Relaxed point defects in SiGa2S2 (R3m)

Each is one defect in a periodic cell, named by the atoms that it adds and removes. Nearby atoms may have rearranged, and its site needn't be the most stable one. Unless it was free, the lattice is the bulk crystal's, which may come from another functional.

S in place of one Si atom (Ga28S29Si13, charge +1, atomic moments summing to 0.6 μB), loosely relaxed in r2SCAN+rVV10:
70
Lattice="-7.2966 -6.319 0 1.8241 -9.4786 0 -3.6483 -2.1063 18.5789" pbc="T T T"
S -3.674 -4.224 0.18
Si -5.442 -13.712 0.444
Si -5.419 -7.374 0.447
Si -3.674 -10.595 0.452
Si -0.038 -10.562 0.455
Si -1.844 -7.347 0.464
Si -0.053 -4.185 0.457
Ga -5.445 -13.72 2.853
Ga -3.629 -10.555 2.862
Ga -0.019 -10.566 2.863
Ga -5.473 -7.381 2.858
Ga -1.81 -7.378 2.877
Ga -0.011 -4.254 2.87
Ga -3.579 -4.238 3.128
S -7.301 -8.445 3.849
S 0.017 -8.444 3.845
S -5.456 -11.599 3.851
S -3.652 -8.433 3.853
S -5.521 -5.313 3.949
S -1.827 -11.5 3.987
S -1.698 -5.352 4.034
S -5.475 -13.702 7.032
S -7.293 -10.545 7.044
S -3.647 -10.545 7.035
S 0.002 -10.544 7.037
S -5.468 -7.385 7.037
S -1.822 -7.391 7.039
S -3.648 -4.229 7.032
Ga -7.293 -14.749 8.077
Ga -5.469 -11.589 8.078
Ga -1.824 -11.591 8.073
Ga -7.294 -8.426 8.075
Ga -3.647 -8.434 8.077
Ga -5.476 -5.27 8.073
Ga -1.824 -5.273 8.076
Ga -7.298 -14.745 10.513
Ga -5.479 -11.583 10.514
Ga -1.828 -11.581 10.511
Ga -7.298 -8.424 10.512
Ga -3.653 -8.433 10.513
Ga -5.47 -5.271 10.511
Ga -1.823 -5.268 10.513
S -3.648 -4.219 11.548
S -5.471 -13.7 11.552
S -7.3 -10.537 11.559
S -3.654 -10.545 11.559
S -9.122 -7.382 11.557
S -5.474 -7.385 11.558
S -1.828 -7.383 11.553
S -7.318 -12.64 14.685
S -3.636 -12.632 14.688
S -9.118 -9.509 14.682
S -5.471 -9.497 14.688
S -1.84 -9.473 14.687
S -7.3 -6.32 14.661
S -3.64 -6.313 14.689
Ga -9.129 -7.38 15.64
Ga -9.13 -13.688 15.734
Ga -5.479 -13.677 15.65
Ga -7.293 -10.531 15.726
Ga -3.649 -10.526 15.732
Ga -5.471 -7.368 15.651
Ga -3.651 -4.205 15.732
Si -5.496 -13.673 18.042
Si -9.126 -7.396 18.027
Si -5.476 -7.368 18.048
Si -9.181 -13.704 18.137
Si -7.262 -10.574 18.128
Si -3.657 -10.53 18.141
Si -3.641 -4.17 18.135

S in place of one Si atom (Ga28S29Si13, charge -1, atomic moments summing to 0.5 μB), loosely relaxed in r2SCAN+rVV10:
70
Lattice="-7.2966 -6.319 0 1.8241 -9.4786 0 -3.6483 -2.1063 18.5789" pbc="T T T"
Si -5.325 -13.779 0.345
Si -0.206 -10.748 0.285
Si -3.646 -10.643 0.329
Si -5.447 -7.179 0.297
Si -1.738 -7.399 0.366
Si -0.055 -4.174 0.421
S -3.531 -4.71 1.192
Ga -3.59 -10.623 2.73
Ga 0.014 -10.631 2.686
Ga -5.425 -7.348 2.692
Ga -5.373 -13.735 2.756
Ga -1.752 -7.415 2.762
Ga 0.065 -4.242 2.815
Ga -3.48 -4.323 3.443
S -3.62 -8.463 3.732
S 0.085 -8.516 3.743
S -5.401 -11.628 3.818
S -7.261 -8.431 3.782
S -1.774 -11.542 3.95
S -5.483 -5.346 3.992
S -1.559 -5.432 4.07
S -5.463 -13.688 7.035
S -7.278 -10.522 7.042
S -3.639 -10.524 7.034
S 0.014 -10.524 7.035
S -5.467 -7.375 7.039
S -1.815 -7.375 7.045
S -3.635 -4.207 7.045
Ga -7.285 -14.736 8.079
Ga -5.458 -11.576 8.078
Ga -1.813 -11.56 8.077
Ga -7.291 -8.413 8.085
Ga -3.643 -8.416 8.081
Ga -5.469 -5.263 8.076
Ga -1.803 -5.259 8.078
Ga -7.303 -14.732 10.516
Ga -5.47 -11.565 10.513
Ga -1.829 -11.57 10.516
Ga -7.291 -8.407 10.522
Ga -3.65 -8.41 10.516
Ga -5.47 -5.251 10.518
Ga -1.815 -5.248 10.518
S -5.478 -13.679 11.543
S -3.644 -4.206 11.55
S -7.289 -10.519 11.558
S -3.651 -10.52 11.555
S -9.125 -7.367 11.55
S -5.467 -7.36 11.558
S -1.828 -7.359 11.551
S -7.445 -12.57 14.631
S -3.692 -12.587 14.632
S -1.929 -9.414 14.618
S -7.364 -6.271 14.561
S -9.174 -9.46 14.689
S -5.545 -9.402 14.817
S -3.786 -6.3 14.761
Ga -5.578 -13.595 15.64
Ga -9.216 -13.666 15.729
Ga -3.674 -10.502 15.729
Ga -9.194 -7.299 15.669
Ga -3.718 -4.164 15.731
Ga -7.376 -10.511 15.78
Ga -5.681 -7.245 15.823
Si -5.679 -14.089 17.957
Si -8.767 -7.056 18.021
Si -9.229 -13.731 18.132
Si -3.574 -10.665 18.117
Si -3.639 -4.14 18.125
Si -7.3 -10.56 18.182
Si -5.62 -7.314 18.275

One interstitial Ga atom (Ga65S64Si32, charge +3), relaxed in r2SCAN+rVV10:
161
Lattice="-14.5932 0 0 -7.2966 -12.6381 0 -7.2966 4.2127 18.5789" pbc="T T T"
Si -18.248 -10.537 0.37
Si -14.585 -10.536 0.368
Si -10.942 -10.529 0.421
Si -7.295 -10.531 0.422
Si -16.415 -7.365 0.369
Si -12.751 -7.364 0.394
Si -9.117 -7.37 0.42
Si -5.482 -7.366 0.397
Si -14.587 -4.214 0.421
Si -10.941 -4.213 0.42
Si -7.294 -4.212 0.419
Si -3.646 -4.214 0.42
Si -12.766 -1.054 0.422
Si -9.119 -1.067 0.399
Si -5.472 -1.052 0.421
Si -1.821 -1.053 0.427
Ga -18.282 -10.552 2.753
Ga -14.561 -10.553 2.751
Ga -21.9 -10.528 2.823
Ga -10.945 -10.527 2.822
Ga -9.126 -7.371 2.822
Ga -20.128 -7.341 2.792
Ga -16.421 -7.333 2.752
Ga -12.715 -7.339 2.79
Ga -18.252 -4.211 2.822
Ga -14.592 -4.21 2.822
Ga -10.95 -4.212 2.822
Ga -7.3 -4.211 2.822
Ga -16.424 -1.051 2.828
Ga -12.774 -1.058 2.824
Ga -9.127 -1.12 2.794
Ga -5.479 -1.058 2.823
S -20.066 -11.582 3.844
S -16.422 -11.603 3.762
S -12.778 -11.582 3.844
S -18.263 -8.417 3.764
S -14.581 -8.418 3.764
S -16.422 -5.272 3.842
S -9.125 -5.265 3.844
S -9.126 -11.581 3.852
S -10.943 -8.422 3.853
S -7.307 -8.422 3.853
S -12.769 -5.263 3.853
S -5.481 -5.263 3.854
S -14.598 -2.107 3.851
S -10.95 -2.112 3.854
S -7.3 -2.112 3.856
S -3.656 -2.108 3.85
Ga -16.419 -9.478 5.523
S -21.899 -10.527 7.06
S -10.949 -10.527 7.059
S -20.065 -7.37 7.071
S -12.786 -7.369 7.07
S -9.129 -7.368 7.057
S -18.248 -4.202 7.058
S -14.603 -4.199 7.059
S -10.957 -4.203 7.059
S -7.303 -4.203 7.058
S -16.427 -1.044 7.059
S -12.781 -1.046 7.059
S -9.13 -1.034 7.07
S -5.477 -1.048 7.056
S -18.256 -10.529 7.174
S -14.588 -10.53 7.183
S -16.423 -7.353 7.178
Ga -21.905 -8.419 8.108
Ga -10.95 -8.419 8.107
Ga -20.076 -5.253 8.108
Ga -12.779 -5.253 8.109
Ga -9.131 -5.259 8.1
Ga -18.249 -2.098 8.105
Ga -14.606 -2.095 8.106
Ga -10.959 -2.102 8.109
Ga -7.303 -2.102 8.107
Ga -16.425 1.059 8.106
Ga -18.298 -8.39 8.209
Ga -14.55 -8.388 8.213
Ga -16.425 -5.176 8.151
Ga -12.848 1.019 8.151
Ga -9.13 1.001 8.212
Ga -5.405 1.017 8.152
Ga -21.898 -8.416 10.55
Ga -10.948 -8.416 10.55
Ga -20.073 -5.256 10.549
Ga -9.127 -5.257 10.539
Ga -18.244 -2.098 10.547
Ga -14.601 -2.097 10.547
Ga -7.301 -2.102 10.549
Ga -16.422 1.06 10.547
Ga -18.261 -8.41 10.63
Ga -14.58 -8.408 10.633
Ga -12.775 -5.255 10.551
Ga -16.424 -5.234 10.588
Ga -10.953 -2.102 10.551
Ga -12.794 1.048 10.588
Ga -9.125 1.036 10.633
Ga -5.454 1.044 10.588
S -23.719 -7.361 11.581
S -20.092 -7.351 11.614
S -16.421 -7.348 11.615
S -12.749 -7.349 11.618
S -21.897 -4.206 11.581
S -18.259 -4.197 11.599
S -14.588 -4.196 11.6
S -10.949 -4.206 11.582
S -20.07 -1.062 11.6
S -12.776 -1.06 11.6
S -9.126 -1.077 11.619
S -16.422 -1.044 11.584
S -18.233 2.121 11.598
S -14.61 2.122 11.598
S -10.962 2.105 11.616
S -7.285 2.104 11.613
S -18.251 -6.337 14.65
S -16.433 -3.177 14.649
S -18.254 -0.021 14.649
S -14.613 -0.023 14.65
S -25.561 -6.342 14.657
S -21.901 -6.343 14.656
S -14.617 -6.337 14.653
S -23.73 -3.174 14.654
S -20.081 -3.178 14.651
S -12.787 -3.179 14.653
S -21.903 -0.014 14.651
S -10.964 -0.015 14.651
S -20.085 3.134 14.653
S -16.433 3.136 14.653
S -12.783 3.135 14.651
S -9.139 3.139 14.667
Ga -23.731 -7.395 15.662
Ga -20.072 -7.397 15.66
Ga -16.434 -7.392 15.68
Ga -12.796 -7.398 15.663
Ga -21.905 -4.233 15.661
Ga -18.255 -4.232 15.662
Ga -14.613 -4.232 15.667
Ga -10.962 -4.232 15.661
Ga -20.079 -1.071 15.662
Ga -16.434 -1.075 15.672
Ga -12.787 -1.071 15.664
Ga -9.137 -1.064 15.66
Ga -18.259 2.082 15.666
Ga -14.608 2.081 15.664
Ga -10.964 2.085 15.68
Ga -7.313 2.085 15.68
Si -27.402 -7.4 18.061
Si -23.738 -7.402 18.06
Si -20.073 -7.398 18.057
Si -16.443 -7.392 18.08
Si -25.571 -4.226 18.059
Si -21.9 -4.223 18.059
Si -18.254 -4.234 18.061
Si -14.626 -4.236 18.067
Si -23.735 -1.055 18.057
Si -20.086 -1.063 18.061
Si -16.441 -1.072 18.071
Si -12.794 -1.064 18.063
Si -21.914 2.087 18.08
Si -18.273 2.082 18.066
Si -14.611 2.083 18.063
Si -10.969 2.088 18.08

Si in place of one Ga atom (Ga63S64Si33, charge +1), relaxed in r2SCAN+rVV10:
160
Lattice="-14.5932 0 0 -7.2966 -12.6381 0 -7.2966 4.2127 18.5789" pbc="T T T"
Si -18.248 -10.538 0.434
Si -14.592 -10.529 0.4
Si -10.934 -10.537 0.434
Si -7.293 -10.526 0.416
Si -16.414 -7.372 0.4
Si -12.77 -7.372 0.399
Si -9.11 -7.365 0.421
Si -5.479 -7.365 0.424
Si -14.596 -4.199 0.435
Si -10.937 -4.208 0.423
Si -7.299 -4.213 0.419
Si -3.661 -4.206 0.423
Si -12.764 -1.055 0.416
Si -9.118 -1.066 0.422
Si -5.473 -1.064 0.424
Si -1.828 -1.054 0.417
Ga -21.887 -10.527 2.815
Ga -18.244 -10.534 2.826
Ga -14.591 -10.525 2.808
Ga -10.937 -10.533 2.826
Ga -20.069 -7.366 2.819
Ga -16.411 -7.374 2.809
Ga -12.772 -7.373 2.807
Ga -9.111 -7.366 2.817
Ga -18.249 -4.207 2.819
Ga -14.595 -4.204 2.827
Ga -10.936 -4.208 2.819
Ga -7.297 -4.211 2.816
Ga -16.419 -1.052 2.816
Ga -12.766 -1.053 2.815
Ga -9.118 -1.062 2.818
Ga -5.471 -1.06 2.82
S -16.41 -11.586 3.835
S -12.772 -11.584 3.837
S -18.238 -8.42 3.837
S -14.591 -8.424 3.837
S -10.945 -8.419 3.835
S -16.422 -5.269 3.836
S -12.767 -5.268 3.835
S -20.068 -11.586 3.851
S -9.115 -11.585 3.851
S -7.295 -8.425 3.855
S -9.118 -5.264 3.853
S -5.475 -5.263 3.853
S -14.594 -2.1 3.852
S -10.945 -2.105 3.854
S -7.295 -2.109 3.854
S -3.647 -2.105 3.857
S -21.89 -10.532 7.034
S -18.242 -10.531 7.035
S -14.594 -10.533 7.04
S -10.946 -10.531 7.036
S -20.066 -7.373 7.031
S -16.419 -7.371 7.039
S -12.768 -7.371 7.039
S -9.12 -7.373 7.031
S -18.241 -4.212 7.032
S -14.594 -4.213 7.036
S -10.946 -4.212 7.031
S -7.297 -4.212 7.035
S -16.418 -1.053 7.034
S -12.77 -1.053 7.033
S -9.123 -1.053 7.032
S -5.472 -1.053 7.032
Ga -21.89 -8.426 8.071
Ga -18.245 -8.425 8.075
Ga -14.594 -8.425 8.076
Ga -10.943 -8.425 8.075
Ga -20.065 -5.267 8.069
Ga -16.42 -5.264 8.076
Ga -12.769 -5.263 8.075
Ga -9.124 -5.267 8.068
Ga -18.242 -2.106 8.071
Ga -14.594 -2.106 8.073
Ga -10.946 -2.106 8.071
Ga -7.298 -2.104 8.069
Ga -16.418 1.053 8.073
Ga -12.77 1.053 8.073
Ga -9.124 1.051 8.075
Ga -5.473 1.05 8.076
Ga -21.891 -8.423 10.508
Ga -18.24 -8.423 10.514
Ga -14.594 -8.423 10.513
Ga -10.946 -8.422 10.514
Ga -20.065 -5.264 10.506
Ga -16.417 -5.264 10.516
Ga -12.769 -5.264 10.514
Ga -9.123 -5.265 10.505
Ga -18.242 -2.104 10.509
Ga -14.593 -2.104 10.511
Ga -10.944 -2.105 10.509
Ga -7.297 -2.103 10.506
Ga -16.418 1.056 10.511
Ga -12.77 1.055 10.51
Ga -9.121 1.055 10.514
Ga -5.474 1.056 10.516
S -21.89 -4.21 11.545
S -23.711 -7.368 11.556
S -20.068 -7.367 11.554
S -16.416 -7.37 11.557
S -12.769 -7.37 11.556
S -18.245 -4.209 11.556
S -14.592 -4.209 11.556
S -10.94 -4.21 11.555
S -20.066 -1.055 11.557
S -16.418 -1.052 11.551
S -12.767 -1.052 11.55
S -9.119 -1.056 11.556
S -18.241 2.109 11.555
S -14.593 2.11 11.551
S -10.945 2.108 11.555
S -7.297 2.109 11.557
S -25.553 -6.326 14.687
S -18.229 -6.327 14.688
S -14.594 -6.324 14.677
S -16.448 -3.167 14.689
S -12.745 -3.167 14.693
S -21.891 0.016 14.688
S -18.26 -0.021 14.692
S -14.593 -0.003 14.694
S -10.93 -0.018 14.689
S -20.069 3.16 14.676
S -16.409 3.185 14.69
S -12.78 3.183 14.691
S -9.118 3.163 14.676
S -21.889 -6.204 14.786
S -23.613 -3.219 14.788
S -20.167 -3.216 14.786
Ga -16.398 -7.385 15.734
Ga -12.791 -7.387 15.732
Si -21.889 -4.213 15.72
Ga -14.596 -4.222 15.72
Ga -16.42 -1.057 15.732
Ga -12.768 -1.056 15.734
Ga -18.25 2.109 15.719
Ga -14.595 2.105 15.732
Ga -10.94 2.114 15.72
Ga -7.299 2.132 15.732
Ga -23.775 -7.379 15.769
Ga -20.009 -7.378 15.769
Ga -18.21 -4.262 15.77
Ga -10.979 -4.262 15.77
Ga -20.093 -0.998 15.771
Ga -9.102 -0.995 15.769
Si -27.361 -7.375 18.127
Si -16.411 -7.373 18.13
Si -21.889 -4.214 18.091
Si -14.59 -4.21 18.12
Si -16.418 -1.052 18.124
Si -12.772 -1.053 18.126
Si -21.889 2.111 18.128
Si -18.238 2.104 18.119
Si -14.591 2.103 18.124
Si -10.946 2.106 18.12
Si -23.72 -7.38 18.152
Si -20.054 -7.378 18.152
Si -25.544 -4.22 18.153
Si -18.231 -4.219 18.153
Si -23.716 -1.042 18.152
Si -20.069 -1.042 18.153

Ga in place of one Si atom (Ga65S64Si31, charge -1), relaxed in r2SCAN+rVV10:
160
Lattice="-14.5932 0 0 -7.2966 -12.6381 0 -7.2966 4.2127 18.5789" pbc="T T T"
Si -18.235 -10.526 0.417
Si -14.598 -10.536 0.444
Si -10.959 -10.527 0.418
Si -7.299 -10.534 0.427
Si -16.421 -7.374 0.444
Si -12.766 -7.374 0.444
Si -9.115 -7.379 0.428
Si -5.48 -7.379 0.428
Si -14.589 -4.232 0.418
Si -10.944 -4.206 0.428
Si -7.295 -4.211 0.427
Si -3.644 -4.21 0.427
Si -12.772 -1.059 0.427
Si -9.13 -1.054 0.429
Si -5.466 -1.054 0.428
Si -1.826 -1.056 0.426
Ga -21.89 -10.529 2.819
Ga -18.236 -10.529 2.815
Ga -14.593 -10.54 2.818
Ga -10.95 -10.526 2.815
Ga -20.057 -7.377 2.82
Ga -16.425 -7.366 2.818
Ga -12.758 -7.367 2.817
Ga -9.124 -7.377 2.82
Ga -18.231 -4.216 2.819
Ga -14.591 -4.22 2.816
Ga -10.951 -4.213 2.82
Ga -7.294 -4.21 2.818
Ga -16.418 -1.054 2.818
Ga -12.767 -1.055 2.82
Ga -9.122 -1.042 2.821
Ga -5.471 -1.044 2.819
S -20.068 -11.585 3.852
S -16.426 -11.587 3.874
S -12.76 -11.587 3.872
S -9.121 -11.585 3.852
S -18.248 -8.432 3.872
S -14.592 -8.425 3.857
S -10.936 -8.429 3.874
S -7.295 -8.424 3.859
S -16.414 -5.257 3.874
S -12.768 -5.256 3.873
S -9.12 -5.265 3.855
S -5.471 -5.266 3.855
S -14.593 -2.106 3.853
S -10.943 -2.106 3.859
S -7.297 -2.104 3.856
S -3.65 -2.108 3.857
S -21.891 -10.532 7.034
S -18.244 -10.531 7.032
S -14.595 -10.531 7.031
S -10.945 -10.532 7.032
S -20.067 -7.372 7.034
S -16.419 -7.371 7.03
S -12.77 -7.371 7.03
S -9.121 -7.372 7.034
S -18.242 -4.212 7.034
S -14.595 -4.21 7.032
S -10.947 -4.211 7.034
S -7.298 -4.212 7.035
S -16.418 -1.052 7.033
S -12.771 -1.052 7.033
S -9.123 -1.052 7.034
S -5.473 -1.053 7.034
Ga -21.891 -8.426 8.074
Ga -18.242 -8.425 8.071
Ga -14.595 -8.425 8.069
Ga -10.948 -8.426 8.071
Ga -20.067 -5.266 8.073
Ga -16.418 -5.267 8.071
Ga -12.772 -5.266 8.071
Ga -9.124 -5.266 8.073
Ga -18.242 -2.106 8.074
Ga -14.595 -2.106 8.074
Ga -10.948 -2.105 8.074
Ga -7.299 -2.105 8.073
Ga -16.419 1.053 8.073
Ga -12.771 1.053 8.074
Ga -9.123 1.055 8.071
Ga -5.475 1.054 8.071
Ga -21.892 -8.423 10.512
Ga -18.245 -8.422 10.508
Ga -14.595 -8.423 10.508
Ga -10.946 -8.423 10.508
Ga -20.069 -5.263 10.51
Ga -16.421 -5.263 10.508
Ga -12.77 -5.264 10.507
Ga -9.122 -5.264 10.51
Ga -18.244 -2.104 10.512
Ga -14.595 -2.103 10.511
Ga -10.946 -2.104 10.512
Ga -7.298 -2.104 10.51
Ga -16.419 1.055 10.511
Ga -12.771 1.056 10.511
Ga -9.122 1.055 10.508
Ga -5.474 1.055 10.507
S -20.066 -7.369 11.55
S -16.418 -7.37 11.548
S -12.77 -7.37 11.548
S -18.243 -4.211 11.55
S -14.594 -4.211 11.548
S -10.946 -4.212 11.549
S -9.12 -1.049 11.549
S -18.243 2.109 11.549
S -10.945 2.11 11.548
S -7.297 2.109 11.548
S -23.717 -7.37 11.55
S -21.891 -4.21 11.552
S -16.418 -1.051 11.552
S -12.77 -1.05 11.552
S -20.067 -1.049 11.55
S -14.595 2.109 11.552
S -21.894 -6.352 14.649
S -25.534 -6.321 14.726
S -18.25 -6.318 14.725
S -14.594 -6.322 14.72
S -23.741 -3.151 14.65
S -16.417 -3.161 14.718
S -12.771 -3.162 14.717
S -20.043 -3.148 14.651
S -21.888 -0.011 14.724
S -18.238 -0.002 14.717
S -14.593 -0.002 14.721
S -10.945 -0.004 14.719
S -20.066 3.155 14.719
S -16.418 3.151 14.715
S -12.77 3.156 14.719
S -9.124 3.156 14.722
Ga -21.893 -4.218 15.713
Ga -23.691 -7.369 15.753
Ga -20.095 -7.364 15.753
Ga -16.427 -7.372 15.755
Ga -12.765 -7.374 15.756
Ga -18.267 -4.199 15.753
Ga -14.595 -4.212 15.752
Ga -10.926 -4.202 15.753
Ga -20.06 -1.084 15.753
Ga -16.419 -1.057 15.757
Ga -12.768 -1.058 15.757
Ga -9.122 -1.086 15.753
Ga -18.239 2.1 15.752
Ga -14.595 2.105 15.758
Ga -10.952 2.099 15.755
Ga -7.298 2.094 15.755
Si -27.359 -7.373 18.149
Si -16.424 -7.37 18.148
Ga -21.889 -4.213 18.091
Si -14.594 -4.214 18.141
Si -12.766 -1.055 18.15
Si -21.892 2.096 18.148
Si -18.24 2.106 18.141
Si -10.947 2.103 18.144
Si -23.7 -7.377 18.151
Si -20.086 -7.376 18.151
Si -25.536 -4.193 18.151
Si -18.243 -4.195 18.152
Si -23.723 -1.068 18.151
Si -20.046 -1.068 18.152
Si -16.415 -1.054 18.151
Si -14.594 2.111 18.151
